Relaxed crystal structures

Sc2S3 (Immm), relaxed in r2SCAN+rVV10:
{"group": "Immm", "cell": {"a": 3.662, "b": 11.356, "c": 5.113}, "sites": [["Sc", "4g", 0, 0.34, 0], ["S", "2c", 0.5, 0.5, 0], ["S", "4h", 0, 0.3167, 0.5]]}

Sc2CS (P63/mmc), relaxed in r2SCAN+rVV10:
{"group": "P6_3/mmc", "cell": {"a": 3.44, "c": 11.897}, "sites": [["C", "2a", 0, 0, 0], ["S", "2d", "1/3", "2/3", 0.75], ["Sc", "4f", "1/3", "2/3", 0.1025]]}

Sc3PS3 (Pmmm), relaxed in r2SCAN+rVV10:
{"group": "Pmmm", "cell": {"a": 3.688, "b": 7.433, "c": 5.177}, "sites": [["Sc", "2p", 0.5, 0.2408, 0.5], ["Sc", "1e", 0, 0.5, 0], ["P", "1g", 0, 0.5, 0.5], ["S", "1c", 0, 0, 0.5], ["S", "2o", 0.5, 0.2591, 0]]}

BeSc2CS2 (R3m), relaxed in r2SCAN+rVV10:
{"group": "R3m", "cell": {"a": 3.451, "c": 26.513}, "sites": [["C", "3a", 0, 0, 0], ["Sc", "3a", 0, 0, 0.374], ["Sc", "3a", 0, 0, 0.6153], ["S", "3a", 0, 0, 0.783], ["S", "3a", 0, 0, 0.2231], ["Be", "3a", 0, 0, 0.148]]}
